Relaxed surfaces of Hf3UC4 (Cmmm)

Miller indices refer to the conventional cell with roughly a = 6.7 Å, b = 9.4 Å, c = 3.3 Å. A slab's termination, or an adsorbate's site, needn't be the most stable one. Unless it was free, the lattice is the bulk crystal's, which may come from another functional.

A (201) slab (32 C, 24 Hf and 8 U atoms), relaxed in RPBE:
64
Lattice="6.7296 0 0 0.0541 13.4596 0 0 0 22.6064" pbc="T T F"
U 6.748 6.721 7.601
U 6.775 13.451 7.601
C 5.068 1.629 7.719
C 1.649 5.061 7.719
C 5.095 8.359 7.719
C 1.676 11.791 7.719
C 1.66 1.653 7.763
Hf 3.33 3.317 7.843
C 5.076 5.055 7.809
C 1.687 8.383 7.763
Hf 3.357 10.046 7.843
C 5.103 11.785 7.809
Hf 3.32 0.012 7.907
Hf 0.025 3.32 7.907
Hf 3.347 6.742 7.907
Hf 0.052 10.05 7.907
Hf 5.067 1.644 10.139
C 3.346 3.333 10.058
C 6.729 3.353 10.114
U 5.05 5.03 10.126
Hf 1.665 5.06 10.139
C 3.38 6.715 10.114
C 6.741 6.714 10.071
Hf 5.094 8.374 10.139
C 3.373 10.062 10.058
C 6.756 10.082 10.114
Hf 1.692 11.79 10.139
U 5.077 11.76 10.126
C 3.407 13.445 10.114
C 6.768 13.444 10.071
Hf 1.662 1.656 10.154
Hf 1.689 8.385 10.154
Hf 0.016 0.016 12.453
Hf 3.341 0.027 12.468
C 1.694 1.688 12.535
C 5.055 1.686 12.492
Hf 0.041 3.341 12.468
U 3.385 3.371 12.48
C 1.707 5.049 12.492
C 5.089 5.069 12.548
Hf 0.043 6.746 12.453
Hf 3.368 6.757 12.468
C 1.721 8.417 12.535
C 5.083 8.416 12.492
Hf 0.068 10.071 12.468
U 3.412 10.101 12.48
C 1.734 11.779 12.492
C 5.116 11.799 12.548
Hf 5.088 1.66 14.699
Hf 1.68 5.081 14.699
Hf 5.115 8.39 14.699
Hf 1.707 11.811 14.699
C 0.018 0.018 14.844
C 3.36 3.346 14.797
Hf 5.105 5.085 14.764
C 0.045 6.748 14.844
C 3.387 10.076 14.797
Hf 5.132 11.815 14.764
C 3.34 0.043 14.888
C 0.056 3.34 14.888
C 3.367 6.773 14.888
C 0.083 10.07 14.888
U 1.687 1.68 15.005
U 1.714 8.41 15.005

A (201) slab with N added as an adsorbate (32 C, 24 Hf, 1 N and 8 U atoms), relaxed in RPBE with the first 32 atoms held:
65
Lattice="6.7296 0 0 0.0541 13.4596 0 0 0 22.6064" pbc="T T F"
U 6.748 6.721 6.351
U 6.775 13.451 6.351
C 5.068 1.629 6.469
C 1.66 1.653 6.513
C 1.649 5.061 6.469
C 1.687 8.383 6.513
C 5.095 8.359 6.469
C 1.676 11.791 6.469
Hf 3.33 3.317 6.593
C 5.076 5.055 6.559
Hf 3.357 10.046 6.593
C 5.103 11.785 6.559
Hf 3.32 0.012 6.657
Hf 0.025 3.32 6.657
Hf 3.347 6.742 6.657
Hf 0.052 10.05 6.657
C 3.346 3.333 8.808
C 6.741 6.714 8.821
C 3.373 10.062 8.808
C 6.768 13.444 8.821
Hf 5.067 1.644 8.889
Hf 1.662 1.656 8.904
C 6.729 3.353 8.864
U 5.05 5.03 8.876
Hf 1.665 5.06 8.889
C 3.38 6.715 8.864
Hf 1.689 8.385 8.904
Hf 5.094 8.374 8.889
C 6.756 10.082 8.864
Hf 1.692 11.79 8.889
U 5.077 11.76 8.876
C 3.407 13.445 8.864
Hf 0.027 0.014 11.205
Hf 3.339 0.029 11.22
C 5.057 1.69 11.242
Hf 0.041 3.342 11.215
U 3.383 3.372 11.226
C 1.703 5.05 11.245
Hf 0.042 6.743 11.201
Hf 3.357 6.755 11.218
C 5.083 8.405 11.238
Hf 0.073 10.069 11.22
C 1.696 1.684 11.288
C 5.085 5.065 11.292
C 1.717 8.416 11.278
U 3.403 10.097 11.258
C 1.741 11.774 11.253
C 5.126 11.814 11.292
Hf 5.091 1.669 13.448
Hf 5.118 8.353 13.434
C 3.357 3.347 13.538
Hf 1.673 5.089 13.452
Hf 5.095 5.082 13.515
C 3.438 10.169 13.515
Hf 1.699 11.779 13.514
Hf 5.163 11.853 13.502
C 0.029 0.025 13.589
C 3.34 0.076 13.633
C 0.056 3.335 13.64
C 6.747 6.735 13.59
C 3.361 6.757 13.633
C 6.753 10.074 13.593
U 1.693 1.681 13.758
U 1.7 8.44 13.794
N 2.876 10.104 14.756
